Relaxed structures: R-3m Sb2Te3(0001) on Fd-3m Si(100)

7 cells of Sb2Te3(0001) on 8 of Si(100), with [10-10] along [011]; the film is strained by +3.6% and +2.5% in the plane and −4.1% along its normal. The learned potential PET-MAD placed the film on the substrate, for up to three pairs of terminations. DFT then relaxed up to 6 Å on each side of the interface, with the rest of the substrate held and the rest of the film rigid, and the same atoms of each slab alone.

The interface (16 H, 42 Sb, 136 Si and 63 Te atoms), relaxed in r2SCAN+rVV10:
257
Lattice="-7.6806 0 0 -3.8403 -15.3612 0 0 0 67.2" pbc="T T F"
H -9.598 -13.702 7.435
H -5.758 -13.702 7.435
H -9.598 -9.861 7.435
H -5.758 -9.861 7.435
H -5.758 -6.021 7.435
H -1.918 -6.021 7.435
H -5.758 -2.181 7.435
H -1.918 -2.181 7.435
H -9.606 -11.671 8.585
H -5.766 -11.671 8.585
H -9.606 -7.83 8.585
H -5.766 -7.83 8.585
H -5.766 -3.99 8.585
H -1.926 -3.99 8.585
H -5.766 -0.15 8.585
H -1.926 -0.15 8.585
Si -9.601 -13.138 8.809
Si -5.761 -13.138 8.809
Si -9.601 -9.298 8.809
Si -5.761 -9.298 8.809
Si -5.761 -5.457 8.809
Si -1.92 -5.457 8.809
Si -5.761 -1.617 8.809
Si -1.92 -1.617 8.809
Si -7.682 -13.466 10.1
Si -3.842 -13.466 10.1
Si -7.682 -9.625 10.1
Si -3.842 -9.625 10.1
Si -7.682 -5.785 10.1
Si -3.842 -5.785 10.1
Si -7.682 -1.945 10.1
Si -3.842 -1.945 10.1
Si -7.68 -11.543 11.456
Si -3.84 -11.543 11.456
Si -7.68 -7.703 11.456
Si -3.84 -7.703 11.456
Si -7.68 -3.863 11.456
Si -3.84 -3.863 11.456
Si -7.68 -0.022 11.456
Si -3.84 -0.022 11.456
Si -9.601 -15.359 12.812
Si -5.761 -15.359 12.812
Si -9.601 -11.519 12.812
Si -5.761 -11.519 12.812
Si -5.761 -7.679 12.812
Si -1.921 -7.679 12.812
Si -5.761 -3.838 12.812
Si -1.921 -3.838 12.812
Si -9.601 -13.441 14.167
Si -5.76 -13.441 14.167
Si -9.601 -9.601 14.167
Si -5.76 -9.601 14.167
Si -5.76 -5.76 14.167
Si -1.92 -5.76 14.167
Si -5.76 -1.92 14.167
Si -1.92 -1.92 14.167
Si -7.681 -13.441 15.525
Si -3.84 -13.441 15.525
Si -7.681 -9.601 15.525
Si -3.84 -9.601 15.525
Si -7.681 -5.76 15.525
Si -3.84 -5.76 15.525
Si -7.681 -1.92 15.525
Si -3.84 -1.92 15.525
Si -7.681 -11.521 16.882
Si -3.84 -11.521 16.882
Si -7.681 -7.681 16.882
Si -3.84 -7.681 16.882
Si -7.681 -3.84 16.882
Si -3.84 -3.84 16.882
Si -3.84 0 16.882
Si 0 0 16.882
Si -9.601 -11.521 18.24
Si -5.76 -11.521 18.24
Si -5.76 -7.681 18.24
Si -1.92 -7.681 18.24
Si -5.76 -3.84 18.24
Si -1.92 -3.84 18.24
Si -5.76 0 18.24
Si -1.92 0 18.24
Si -9.601 -13.441 19.598
Si -5.76 -13.441 19.598
Si -9.601 -9.601 19.598
Si -5.76 -9.601 19.598
Si -5.76 -5.76 19.598
Si -1.92 -5.76 19.598
Si -5.76 -1.92 19.598
Si -1.92 -1.92 19.598
Si -7.681 -13.441 20.956
Si -3.84 -13.441 20.956
Si -7.681 -9.601 20.956
Si -3.84 -9.601 20.956
Si -7.681 -5.76 20.956
Si -3.84 -5.76 20.956
Si -7.681 -1.92 20.956
Si -3.84 -1.92 20.956
Si -7.681 -11.521 22.313
Si -3.84 -11.521 22.313
Si -7.681 -7.681 22.313
Si -3.84 -7.681 22.313
Si -7.681 -3.84 22.313
Si -3.84 -3.84 22.313
Si -3.84 0 22.313
Si 0 0 22.313
Si -9.601 -11.521 23.671
Si -5.76 -11.521 23.671
Si -5.76 -7.681 23.671
Si -1.92 -7.681 23.671
Si -5.76 -3.84 23.671
Si -1.92 -3.84 23.671
Si -5.76 0 23.671
Si -1.92 0 23.671
Si -9.601 -13.441 25.029
Si -5.76 -13.441 25.029
Si -9.601 -9.601 25.029
Si -5.76 -9.601 25.029
Si -5.76 -5.76 25.029
Si -1.92 -5.76 25.029
Si -5.76 -1.92 25.029
Si -1.92 -1.92 25.029
Si -7.695 -13.432 26.336
Si -3.853 -1.935 26.336
Si -3.83 -9.691 26.39
Si -7.687 -9.529 26.383
Si -3.842 -5.841 26.381
Si -7.676 -5.678 26.391
Si -3.834 -13.456 26.461
Si -7.673 -1.904 26.46
Si -7.702 -11.495 27.646
Si -3.857 -3.876 27.642
Si -3.8 -7.8 27.738
Si -7.647 -7.57 27.739
Si -3.863 -0.003 27.651
Si -3.854 -11.546 27.874
Si -7.685 -3.82 27.867
Si -0.02 0 27.883
Si -5.888 -11.534 29.104
Si -9.557 -7.664 29.117
Si -5.721 -7.734 29.092
Si -2.035 -3.814 29.099
Si -2.053 -0.001 29.115
Si -9.518 -11.517 29.162
Si -5.673 -3.861 29.153
Si -5.681 -0.007 29.166
Si -8.763 -13.441 30.306
Si -8.79 -9.562 30.283
Si -4.988 -5.835 30.265
Si -2.596 -5.745 30.315
Si -4.934 -1.942 30.305
Si -6.378 -13.445 30.438
Si -6.396 -9.614 30.38
Si -2.548 -1.914 30.427
Te -5.793 -6.629 32.644
Te -9.748 -13.352 32.717
Te -5.82 -11.181 32.714
Te -9.683 -9.05 32.679
Te -1.952 -4.506 32.692
Te -5.888 -2.246 32.71
Te -1.993 -0.152 32.748
Sb -8.403 -11.112 34.363
Sb -4.528 -4.599 34.367
Sb -4.588 -0.15 34.387
Sb -4.689 -9.087 34.509
Sb -8.442 -6.593 34.462
Sb -4.828 -13.362 34.572
Sb -0.943 -2.239 34.571
Te -3.23 -6.677 36.247
Te -7.12 -13.327 36.34
Te -3.213 -11.085 36.318
Te -7.087 -8.97 36.259
Te -7.063 -4.603 36.274
Te -3.265 -2.313 36.308
Te -6.997 -0.134 36.41
Sb -9.626 -13.313 38.271
Sb -5.786 -11.119 38.271
Sb -9.626 -8.924 38.271
Sb -5.786 -6.73 38.271
Sb -1.945 -4.535 38.271
Sb -5.786 -2.341 38.271
Sb -1.945 -0.146 38.271
Te -4.5 -13.316 39.91
Te -8.341 -11.122 39.91
Te -4.5 -8.927 39.91
Te -8.341 -6.733 39.91
Te -4.5 -4.538 39.91
Te -0.66 -2.344 39.91
Te -4.5 -0.149 39.91
Te -7.076 -13.317 42.773
Te -3.236 -11.123 42.773
Te -7.076 -8.928 42.773
Te -3.236 -6.734 42.773
Te -7.076 -4.539 42.773
Te -3.236 -2.345 42.773
Te -7.076 -0.15 42.773
Sb -9.635 -13.315 44.411
Sb -5.795 -11.12 44.411
Sb -9.635 -8.926 44.411
Sb -5.795 -6.731 44.411
Sb -1.955 -4.537 44.411
Sb -5.795 -2.342 44.411
Sb -1.955 -0.148 44.411
Te -4.508 -13.316 46.319
Te -8.349 -11.122 46.319
Te -4.509 -8.928 46.319
Te -8.349 -6.733 46.319
Te -4.509 -4.539 46.319
Te -0.668 -2.344 46.319
Te -4.508 -0.15 46.319
Sb -7.066 -13.313 48.228
Sb -3.225 -11.119 48.228
Sb -7.066 -8.924 48.228
Sb -3.225 -6.73 48.228
Sb -7.066 -4.535 48.228
Sb -3.225 -2.341 48.228
Sb -7.066 -0.146 48.228
Te -9.621 -13.316 49.868
Te -5.78 -11.122 49.868
Te -9.621 -8.927 49.868
Te -5.78 -6.733 49.868
Te -1.94 -4.538 49.868
Te -5.78 -2.344 49.868
Te -1.94 -0.149 49.868
Te -4.516 -13.317 52.731
Te -8.356 -11.123 52.731
Te -4.516 -8.928 52.731
Te -8.356 -6.734 52.731
Te -4.516 -4.539 52.731
Te -0.675 -2.345 52.731
Te -4.516 -0.15 52.731
Sb -7.075 -13.315 54.369
Sb -3.235 -11.12 54.369
Sb -7.075 -8.926 54.369
Sb -3.235 -6.731 54.369
Sb -7.075 -4.537 54.369
Sb -3.235 -2.342 54.369
Sb -7.075 -0.148 54.369
Te -9.615 -13.317 56.28
Te -5.775 -11.123 56.28
Te -9.615 -8.928 56.28
Te -5.775 -6.734 56.28
Te -1.935 -4.54 56.28
Te -5.775 -2.345 56.28
Te -1.935 -0.15 56.28
Sb -4.484 -13.313 58.206
Sb -8.324 -11.118 58.206
Sb -4.484 -8.924 58.206
Sb -8.324 -6.73 58.206
Sb -4.484 -4.535 58.206
Sb -0.644 -2.341 58.206
Sb -4.484 -0.146 58.206
Te -7.034 -13.317 59.84
Te -3.194 -11.123 59.84
Te -7.034 -8.928 59.84
Te -3.194 -6.734 59.84
Te -7.034 -4.54 59.84
Te -3.194 -2.345 59.84
Te -7.034 -0.15 59.84

The strained slab of R-3m Sb2Te3(0001) alone (42 Sb and 63 Te atoms), relaxed in r2SCAN+rVV10:
105
Lattice="-7.6806 0 0 -3.8403 -15.3612 0 0 0 40.32" pbc="T T F"
Te -9.738 -13.329 6.638
Te -5.898 -11.136 6.638
Te -9.739 -8.94 6.639
Te -5.898 -6.745 6.638
Te -2.055 -4.556 6.64
Te -5.896 -2.357 6.638
Te -2.057 -0.164 6.637
Sb -4.609 -13.327 8.272
Sb -8.45 -11.131 8.274
Sb -4.611 -8.938 8.274
Sb -8.451 -6.74 8.272
Sb -4.61 -4.549 8.275
Sb -0.767 -2.353 8.273
Sb -4.609 -0.159 8.273
Te -7.159 -13.328 10.201
Te -3.32 -11.132 10.199
Te -7.159 -8.94 10.202
Te -3.32 -6.743 10.2
Te -7.16 -4.548 10.2
Te -3.319 -2.354 10.2
Te -7.161 -0.16 10.199
Sb -9.705 -13.325 12.114
Sb -5.865 -11.131 12.114
Sb -9.705 -8.936 12.114
Sb -5.865 -6.742 12.114
Sb -2.025 -4.547 12.114
Sb -5.865 -2.353 12.114
Sb -2.025 -0.158 12.114
Te -4.58 -13.328 13.753
Te -8.42 -11.134 13.753
Te -4.58 -8.939 13.753
Te -8.42 -6.745 13.753
Te -4.58 -4.55 13.753
Te -0.74 -2.356 13.753
Te -4.58 -0.162 13.753
Te -7.155 -13.329 16.616
Te -3.315 -11.135 16.616
Te -7.155 -8.94 16.616
Te -3.315 -6.746 16.616
Te -7.155 -4.551 16.616
Te -3.315 -2.357 16.616
Te -7.156 -0.163 16.616
Sb -9.715 -13.326 18.254
Sb -5.875 -11.132 18.254
Sb -9.715 -8.938 18.254
Sb -5.875 -6.743 18.254
Sb -2.034 -4.549 18.254
Sb -5.875 -2.354 18.254
Sb -2.034 -0.16 18.254
Te -4.588 -13.329 20.162
Te -8.428 -11.134 20.162
Te -4.588 -8.94 20.162
Te -8.428 -6.745 20.162
Te -4.588 -4.551 20.162
Te -0.748 -2.356 20.162
Te -4.588 -0.162 20.162
Sb -7.145 -13.325 22.071
Sb -3.305 -11.131 22.071
Sb -7.145 -8.936 22.071
Sb -3.305 -6.742 22.071
Sb -7.145 -4.547 22.071
Sb -3.305 -2.353 22.071
Sb -7.145 -0.158 22.071
Te -9.7 -13.328 23.711
Te -5.86 -11.134 23.711
Te -9.7 -8.939 23.711
Te -5.86 -6.745 23.711
Te -2.02 -4.55 23.711
Te -5.86 -2.356 23.711
Te -2.02 -0.162 23.711
Te -4.595 -13.329 26.574
Te -8.436 -11.135 26.574
Te -4.595 -8.94 26.574
Te -8.436 -6.746 26.574
Te -4.595 -4.551 26.574
Te -0.755 -2.357 26.574
Te -4.595 -0.163 26.574
Sb -7.155 -13.326 28.212
Sb -3.314 -11.132 28.212
Sb -7.155 -8.938 28.212
Sb -3.314 -6.743 28.212
Sb -7.155 -4.549 28.212
Sb -3.314 -2.354 28.212
Sb -7.155 -0.16 28.212
Te -9.695 -13.329 30.122
Te -5.855 -11.135 30.122
Te -9.695 -8.94 30.122
Te -5.855 -6.746 30.122
Te -2.014 -4.551 30.122
Te -5.855 -2.357 30.122
Te -2.014 -0.163 30.122
Sb -4.564 -13.325 32.049
Sb -8.404 -11.13 32.049
Sb -4.564 -8.936 32.049
Sb -8.404 -6.742 32.049
Sb -4.564 -4.547 32.049
Sb -0.723 -2.353 32.049
Sb -4.564 -0.158 32.049
Te -7.114 -13.329 33.683
Te -3.274 -11.135 33.683
Te -7.114 -8.94 33.683
Te -3.274 -6.746 33.683
Te -7.114 -4.551 33.683
Te -3.274 -2.357 33.683
Te -7.114 -0.163 33.683
